Relaxed structures from a DFT study of Ir(CH2CHCHCH2) adsorbed on Ir(111)

They can include metastable forms and reference structures, such as a clean host or a free molecule. Learned potentials proposed many of the starting structures, and made any amorphous part.

A slab (C4H6Ir97), relaxed in rev-vdW-DF2 with the first 64 atoms held:
107
Lattice="10.9144 0 0 -5.4572 9.4522 0 0 0 30" pbc="T T F"
Ir 1.364 0.788 6
Ir 4.093 0.788 6
Ir 6.822 0.788 6
Ir 9.55 0.788 6
Ir 0 3.151 6
Ir 2.729 3.151 6
Ir 5.457 3.151 6
Ir 8.186 3.151 6
Ir -1.364 5.514 6
Ir 1.364 5.514 6
Ir 4.093 5.514 6
Ir 6.822 5.514 6
Ir -2.729 7.877 6
Ir 0 7.877 6
Ir 2.729 7.877 6
Ir 5.457 7.877 6
Ir 0 0 8.228
Ir 2.729 0 8.228
Ir 5.457 0 8.228
Ir 8.186 0 8.228
Ir -1.364 2.363 8.228
Ir 1.364 2.363 8.228
Ir 4.093 2.363 8.228
Ir 6.822 2.363 8.228
Ir -2.729 4.726 8.228
Ir 0 4.726 8.228
Ir 2.729 4.726 8.228
Ir 5.457 4.726 8.228
Ir -4.093 7.089 8.228
Ir -1.364 7.089 8.228
Ir 1.364 7.089 8.228
Ir 4.093 7.089 8.228
Ir 0 1.575 10.456
Ir 2.729 1.575 10.456
Ir 5.457 1.575 10.456
Ir 8.186 1.575 10.456
Ir -1.364 3.938 10.456
Ir 1.364 3.938 10.456
Ir 4.093 3.938 10.456
Ir 6.822 3.938 10.456
Ir -2.729 6.301 10.456
Ir 0 6.301 10.456
Ir 2.729 6.301 10.456
Ir 5.457 6.301 10.456
Ir -4.093 8.665 10.456
Ir -1.364 8.665 10.456
Ir 1.364 8.665 10.456
Ir 4.093 8.665 10.456
Ir 1.364 0.788 12.684
Ir 4.093 0.788 12.684
Ir 6.822 0.788 12.684
Ir 9.55 0.788 12.684
Ir 0 3.151 12.684
Ir 2.729 3.151 12.684
Ir 5.457 3.151 12.684
Ir 8.186 3.151 12.684
Ir -1.364 5.514 12.684
Ir 1.364 5.514 12.684
Ir 4.093 5.514 12.684
Ir 6.822 5.514 12.684
Ir -2.729 7.877 12.684
Ir 0 7.877 12.684
Ir 2.729 7.877 12.684
Ir 5.457 7.877 12.684
Ir 0.009 0.001 14.906
Ir 2.725 0 14.904
Ir 1.367 2.349 14.91
Ir -1.355 2.353 14.905
Ir 4.091 2.357 14.902
Ir 6.83 2.358 14.902
Ir -2.726 4.725 14.903
Ir 0.003 4.722 14.896
Ir 2.73 4.724 14.901
Ir 5.461 4.732 14.898
Ir -4.092 7.097 14.906
Ir -1.359 7.086 14.898
Ir 1.367 7.086 14.897
Ir 4.102 7.1 14.921
Ir 0.003 9.45 14.904
Ir 2.745 9.447 14.915
Ir 2.758 1.577 17.088
Ir 5.467 1.573 17.086
Ir 8.175 1.58 17.083
Ir 0.005 1.652 17.138
Ir -1.356 3.939 17.083
Ir 1.377 3.937 17.087
Ir 4.106 3.93 17.083
Ir 6.83 3.932 17.086
Ir -2.714 6.286 17.087
Ir 0.013 6.291 17.084
Ir 2.732 6.285 17.085
Ir 5.467 6.273 17.084
Ir -4.003 8.61 17.14
Ir 4.037 8.622 17.118
Ir -1.344 8.658 17.086
Ir 1.361 8.653 17.084
Ir -5.45 9.44 19.074
H -1.09 2.216 20.478
H -4.059 7.392 20.496
H 8.578 0.061 20.739
C -0.527 1.31 20.71
H 4.365 7.375 20.747
C -4.569 8.33 20.719
C 9.664 0.091 20.859
C 4.927 8.305 20.863
H 0.41 1.483 21.248
H -3.958 9.064 21.253

A slab (C4H6Ir97), relaxed in rev-vdW-DF2 with the first 64 atoms held:
107
Lattice="10.9144 0 0 -5.4572 9.4522 0 0 0 30" pbc="T T F"
Ir 1.364 0.788 6
Ir 4.093 0.788 6
Ir 6.822 0.788 6
Ir 9.55 0.788 6
Ir 0 3.151 6
Ir 2.729 3.151 6
Ir 5.457 3.151 6
Ir 8.186 3.151 6
Ir -1.364 5.514 6
Ir 1.364 5.514 6
Ir 4.093 5.514 6
Ir 6.822 5.514 6
Ir -2.729 7.877 6
Ir 0 7.877 6
Ir 2.729 7.877 6
Ir 5.457 7.877 6
Ir 0 0 8.228
Ir 2.729 0 8.228
Ir 5.457 0 8.228
Ir 8.186 0 8.228
Ir -1.364 2.363 8.228
Ir 1.364 2.363 8.228
Ir 4.093 2.363 8.228
Ir 6.822 2.363 8.228
Ir -2.729 4.726 8.228
Ir 0 4.726 8.228
Ir 2.729 4.726 8.228
Ir 5.457 4.726 8.228
Ir -4.093 7.089 8.228
Ir -1.364 7.089 8.228
Ir 1.364 7.089 8.228
Ir 4.093 7.089 8.228
Ir 0 1.575 10.456
Ir 2.729 1.575 10.456
Ir 5.457 1.575 10.456
Ir 8.186 1.575 10.456
Ir -1.364 3.938 10.456
Ir 1.364 3.938 10.456
Ir 4.093 3.938 10.456
Ir 6.822 3.938 10.456
Ir -2.729 6.301 10.456
Ir 0 6.301 10.456
Ir 2.729 6.301 10.456
Ir 5.457 6.301 10.456
Ir -4.093 8.665 10.456
Ir -1.364 8.665 10.456
Ir 1.364 8.665 10.456
Ir 4.093 8.665 10.456
Ir 1.364 0.788 12.684
Ir 4.093 0.788 12.684
Ir 6.822 0.788 12.684
Ir 9.55 0.788 12.684
Ir 0 3.151 12.684
Ir 2.729 3.151 12.684
Ir 5.457 3.151 12.684
Ir 8.186 3.151 12.684
Ir -1.364 5.514 12.684
Ir 1.364 5.514 12.684
Ir 4.093 5.514 12.684
Ir 6.822 5.514 12.684
Ir -2.729 7.877 12.684
Ir 0 7.877 12.684
Ir 2.729 7.877 12.684
Ir 5.457 7.877 12.684
Ir 4.088 2.35 14.921
Ir -1.356 2.358 14.902
Ir 1.377 2.352 14.915
Ir 6.819 2.357 14.898
Ir -2.724 4.731 14.902
Ir 0.003 4.725 14.904
Ir 2.733 4.726 14.897
Ir 5.46 4.726 14.9
Ir -4.079 7.094 14.91
Ir -1.366 7.093 14.904
Ir 1.37 7.087 14.897
Ir 4.098 7.088 14.896
Ir -5.443 9.449 14.905
Ir -2.725 9.444 14.906
Ir -0.006 9.448 14.906
Ir 2.731 9.45 14.903
Ir -0.009 1.583 17.083
Ir 2.738 1.646 17.117
Ir 5.487 1.581 17.084
Ir 8.196 1.571 17.086
Ir -1.358 3.931 17.086
Ir 1.373 3.947 17.084
Ir 4.109 3.944 17.085
Ir 6.835 3.931 17.083
Ir -2.716 6.275 17.088
Ir 0.016 6.287 17.086
Ir 2.745 6.295 17.085
Ir 5.465 6.292 17.087
Ir -4.156 8.622 17.14
Ir -1.272 8.614 17.14
Ir 1.385 8.66 17.087
Ir 4.097 8.657 17.084
Ir 2.746 0.004 19.074
H -5.179 9.284 20.499
H -0.232 9.303 20.478
H 1.508 1.999 20.734
H 3.982 2.009 20.722
C -4.111 9.259 20.722
C -1.297 9.27 20.71
C 3.465 1.055 20.849
C 2.033 1.049 20.857
H -3.78 8.367 21.263
H -1.615 8.376 21.256

A slab (C4H6Ir97), relaxed in rev-vdW-DF2 with the first 64 atoms held:
107
Lattice="10.9144 0 0 -5.4572 9.4522 0 0 0 30" pbc="T T F"
Ir 1.364 0.788 6
Ir 4.093 0.788 6
Ir 6.822 0.788 6
Ir 9.55 0.788 6
Ir 0 3.151 6
Ir 2.729 3.151 6
Ir 5.457 3.151 6
Ir 8.186 3.151 6
Ir -1.364 5.514 6
Ir 1.364 5.514 6
Ir 4.093 5.514 6
Ir 6.822 5.514 6
Ir -2.729 7.877 6
Ir 0 7.877 6
Ir 2.729 7.877 6
Ir 5.457 7.877 6
Ir 0 0 8.228
Ir 2.729 0 8.228
Ir 5.457 0 8.228
Ir 8.186 0 8.228
Ir -1.364 2.363 8.228
Ir 1.364 2.363 8.228
Ir 4.093 2.363 8.228
Ir 6.822 2.363 8.228
Ir -2.729 4.726 8.228
Ir 0 4.726 8.228
Ir 2.729 4.726 8.228
Ir 5.457 4.726 8.228
Ir -4.093 7.089 8.228
Ir -1.364 7.089 8.228
Ir 1.364 7.089 8.228
Ir 4.093 7.089 8.228
Ir 0 1.575 10.456
Ir 2.729 1.575 10.456
Ir 5.457 1.575 10.456
Ir 8.186 1.575 10.456
Ir -1.364 3.938 10.456
Ir 1.364 3.938 10.456
Ir 4.093 3.938 10.456
Ir 6.822 3.938 10.456
Ir -2.729 6.301 10.456
Ir 0 6.301 10.456
Ir 2.729 6.301 10.456
Ir 5.457 6.301 10.456
Ir -4.093 8.665 10.456
Ir -1.364 8.665 10.456
Ir 1.364 8.665 10.456
Ir 4.093 8.665 10.456
Ir 1.364 0.788 12.684
Ir 4.093 0.788 12.684
Ir 6.822 0.788 12.684
Ir 9.55 0.788 12.684
Ir 0 3.151 12.684
Ir 2.729 3.151 12.684
Ir 5.457 3.151 12.684
Ir 8.186 3.151 12.684
Ir -1.364 5.514 12.684
Ir 1.364 5.514 12.684
Ir 4.093 5.514 12.684
Ir 6.822 5.514 12.684
Ir -2.729 7.877 12.684
Ir 0 7.877 12.684
Ir 2.729 7.877 12.684
Ir 5.457 7.877 12.684
Ir 8.187 -0.001 14.897
Ir -1.352 2.375 14.918
Ir 1.365 2.361 14.889
Ir 4.101 2.36 14.893
Ir 6.83 2.367 14.894
Ir -2.713 4.734 14.926
Ir 0.007 4.721 14.906
Ir 2.724 4.722 14.901
Ir 5.465 4.728 14.9
Ir -4.074 7.078 14.914
Ir -1.364 7.068 14.936
Ir 1.357 7.073 14.92
Ir 4.092 7.085 14.902
Ir -2.726 9.443 14.897
Ir 0.003 9.446 14.89
Ir -5.454 9.451 14.898
Ir 0.015 1.552 17.082
Ir 2.742 1.565 17.08
Ir 5.473 1.57 17.084
Ir 8.192 1.564 17.081
Ir -1.414 3.886 17.119
Ir 1.469 3.868 17.145
Ir 4.115 3.929 17.084
Ir 6.82 3.924 17.076
Ir 2.757 6.297 17.088
Ir 5.448 6.296 17.076
Ir 0.013 6.403 17.127
Ir -4.093 8.675 17.075
Ir -1.354 8.687 17.073
Ir 1.382 8.678 17.08
Ir 4.104 8.659 17.082
Ir -2.745 6.306 17.227
Ir 0.039 4.802 19.02
C -2.762 6.348 19.387
H -2.536 7.392 19.65
H 7.111 6.119 19.652
C -1.829 5.413 20.063
H -2.239 4.433 20.338
C -0.66 5.876 20.741
H -0.424 6.944 20.752
C 0.309 4.896 21.133
H -0.025 3.918 21.502
H 1.279 5.225 21.512

A slab (C4H6Ir97), relaxed in rev-vdW-DF2 with the first 64 atoms held:
107
Lattice="10.9144 0 0 -5.4572 9.4522 0 0 0 30" pbc="T T F"
Ir 1.364 0.788 6
Ir 4.093 0.788 6
Ir 6.822 0.788 6
Ir 9.55 0.788 6
Ir 0 3.151 6
Ir 2.729 3.151 6
Ir 5.457 3.151 6
Ir 8.186 3.151 6
Ir -1.364 5.514 6
Ir 1.364 5.514 6
Ir 4.093 5.514 6
Ir 6.822 5.514 6
Ir -2.729 7.877 6
Ir 0 7.877 6
Ir 2.729 7.877 6
Ir 5.457 7.877 6
Ir 0 0 8.228
Ir 2.729 0 8.228
Ir 5.457 0 8.228
Ir 8.186 0 8.228
Ir -1.364 2.363 8.228
Ir 1.364 2.363 8.228
Ir 4.093 2.363 8.228
Ir 6.822 2.363 8.228
Ir -2.729 4.726 8.228
Ir 0 4.726 8.228
Ir 2.729 4.726 8.228
Ir 5.457 4.726 8.228
Ir -4.093 7.089 8.228
Ir -1.364 7.089 8.228
Ir 1.364 7.089 8.228
Ir 4.093 7.089 8.228
Ir 0 1.575 10.456
Ir 2.729 1.575 10.456
Ir 5.457 1.575 10.456
Ir 8.186 1.575 10.456
Ir -1.364 3.938 10.456
Ir 1.364 3.938 10.456
Ir 4.093 3.938 10.456
Ir 6.822 3.938 10.456
Ir -2.729 6.301 10.456
Ir 0 6.301 10.456
Ir 2.729 6.301 10.456
Ir 5.457 6.301 10.456
Ir -4.093 8.665 10.456
Ir -1.364 8.665 10.456
Ir 1.364 8.665 10.456
Ir 4.093 8.665 10.456
Ir 1.364 0.788 12.684
Ir 4.093 0.788 12.684
Ir 6.822 0.788 12.684
Ir 9.55 0.788 12.684
Ir 0 3.151 12.684
Ir 2.729 3.151 12.684
Ir 5.457 3.151 12.684
Ir 8.186 3.151 12.684
Ir -1.364 5.514 12.684
Ir 1.364 5.514 12.684
Ir 4.093 5.514 12.684
Ir 6.822 5.514 12.684
Ir -2.729 7.877 12.684
Ir 0 7.877 12.684
Ir 2.729 7.877 12.684
Ir 5.457 7.877 12.684
Ir -1.357 2.358 14.903
Ir 1.368 2.356 14.903
Ir 4.097 2.361 14.901
Ir 6.825 2.362 14.899
Ir -2.726 4.727 14.904
Ir 0.004 4.724 14.9
Ir 2.736 4.727 14.903
Ir 5.462 4.722 14.885
Ir -1.364 7.086 14.904
Ir 1.372 7.086 14.903
Ir 4.103 7.088 14.911
Ir 6.818 7.091 14.923
Ir -5.452 9.444 14.911
Ir 0.003 9.45 14.899
Ir 2.737 9.447 14.907
Ir -2.722 9.45 14.885
Ir 0.014 1.586 17.085
Ir 2.739 1.566 17.081
Ir 5.467 1.57 17.082
Ir 8.19 1.574 17.08
Ir -1.349 3.929 17.085
Ir 1.378 3.93 17.086
Ir 4.106 3.934 17.081
Ir 6.826 3.935 17.078
Ir -2.69 6.279 17.096
Ir 0.016 6.293 17.085
Ir 2.726 6.284 17.085
Ir -1.359 8.662 17.078
Ir 1.367 8.662 17.08
Ir 4.068 8.679 17.132
Ir 5.482 6.274 17.154
Ir -4.057 8.657 17.154
Ir 5.405 7.907 19.16
H 1.312 0.538 20.537
H 4.289 5.681 20.537
H 9.745 0.517 20.827
C 4.862 6.581 20.766
H 3.061 7.837 20.827
C -4.636 9.043 20.766
C 4.147 7.804 20.94
C 4.862 9.046 20.94
H 5.806 6.394 21.289
H -4 8.32 21.289

A slab (C4H6Ir97), relaxed in rev-vdW-DF2 with the first 64 atoms held:
107
Lattice="10.9144 0 0 -5.4572 9.4522 0 0 0 30" pbc="T T F"
Ir 1.364 0.788 6
Ir 4.093 0.788 6
Ir 6.822 0.788 6
Ir 9.55 0.788 6
Ir 0 3.151 6
Ir 2.729 3.151 6
Ir 5.457 3.151 6
Ir 8.186 3.151 6
Ir -1.364 5.514 6
Ir 1.364 5.514 6
Ir 4.093 5.514 6
Ir 6.822 5.514 6
Ir -2.729 7.877 6
Ir 0 7.877 6
Ir 2.729 7.877 6
Ir 5.457 7.877 6
Ir 0 0 8.228
Ir 2.729 0 8.228
Ir 5.457 0 8.228
Ir 8.186 0 8.228
Ir -1.364 2.363 8.228
Ir 1.364 2.363 8.228
Ir 4.093 2.363 8.228
Ir 6.822 2.363 8.228
Ir -2.729 4.726 8.228
Ir 0 4.726 8.228
Ir 2.729 4.726 8.228
Ir 5.457 4.726 8.228
Ir -4.093 7.089 8.228
Ir -1.364 7.089 8.228
Ir 1.364 7.089 8.228
Ir 4.093 7.089 8.228
Ir 0 1.575 10.456
Ir 2.729 1.575 10.456
Ir 5.457 1.575 10.456
Ir 8.186 1.575 10.456
Ir -1.364 3.938 10.456
Ir 1.364 3.938 10.456
Ir 4.093 3.938 10.456
Ir 6.822 3.938 10.456
Ir -2.729 6.301 10.456
Ir 0 6.301 10.456
Ir 2.729 6.301 10.456
Ir 5.457 6.301 10.456
Ir -4.093 8.665 10.456
Ir -1.364 8.665 10.456
Ir 1.364 8.665 10.456
Ir 4.093 8.665 10.456
Ir 1.364 0.788 12.684
Ir 4.093 0.788 12.684
Ir 6.822 0.788 12.684
Ir 9.55 0.788 12.684
Ir 0 3.151 12.684
Ir 2.729 3.151 12.684
Ir 5.457 3.151 12.684
Ir 8.186 3.151 12.684
Ir -1.364 5.514 12.684
Ir 1.364 5.514 12.684
Ir 4.093 5.514 12.684
Ir 6.822 5.514 12.684
Ir -2.729 7.877 12.684
Ir 0 7.877 12.684
Ir 2.729 7.877 12.684
Ir 5.457 7.877 12.684
Ir 5.459 0.002 14.896
Ir -1.354 2.362 14.89
Ir 1.375 2.378 14.911
Ir 4.092 2.387 14.904
Ir 6.817 2.365 14.896
Ir -2.72 4.717 14.9
Ir 0.016 4.72 14.908
Ir 2.738 4.731 14.94
Ir 5.444 4.721 14.921
Ir -1.358 7.08 14.898
Ir 1.38 7.083 14.913
Ir 4.096 7.081 14.899
Ir 6.812 7.072 14.909
Ir -2.732 9.449 14.896
Ir 2.729 9.448 14.89
Ir 5.454 9.438 14.917
Ir 2.746 1.524 17.056
Ir 0.003 1.571 17.077
Ir 5.466 1.57 17.082
Ir 8.196 1.572 17.078
Ir -1.353 3.921 17.078
Ir 6.85 3.905 17.085
Ir 5.592 6.229 17.114
Ir -2.685 6.292 17.077
Ir 0.012 6.295 17.077
Ir 2.678 6.319 17.11
Ir -4.072 8.661 17.091
Ir -1.351 8.653 17.079
Ir 1.349 8.68 17.075
Ir 4.089 8.759 17.143
Ir 1.378 3.911 17.19
Ir 4.087 3.926 17.231
Ir 4.329 6.992 18.995
C 1.97 3.674 19.228
C 3.419 4.048 19.334
H 1.775 2.631 19.517
H 4.054 3.237 19.729
H 1.291 4.347 19.775
C 3.641 5.32 20.099
H 5.813 5.237 20.439
H 2.734 5.664 20.619
C 4.886 5.783 20.638
H 4.871 6.341 21.581
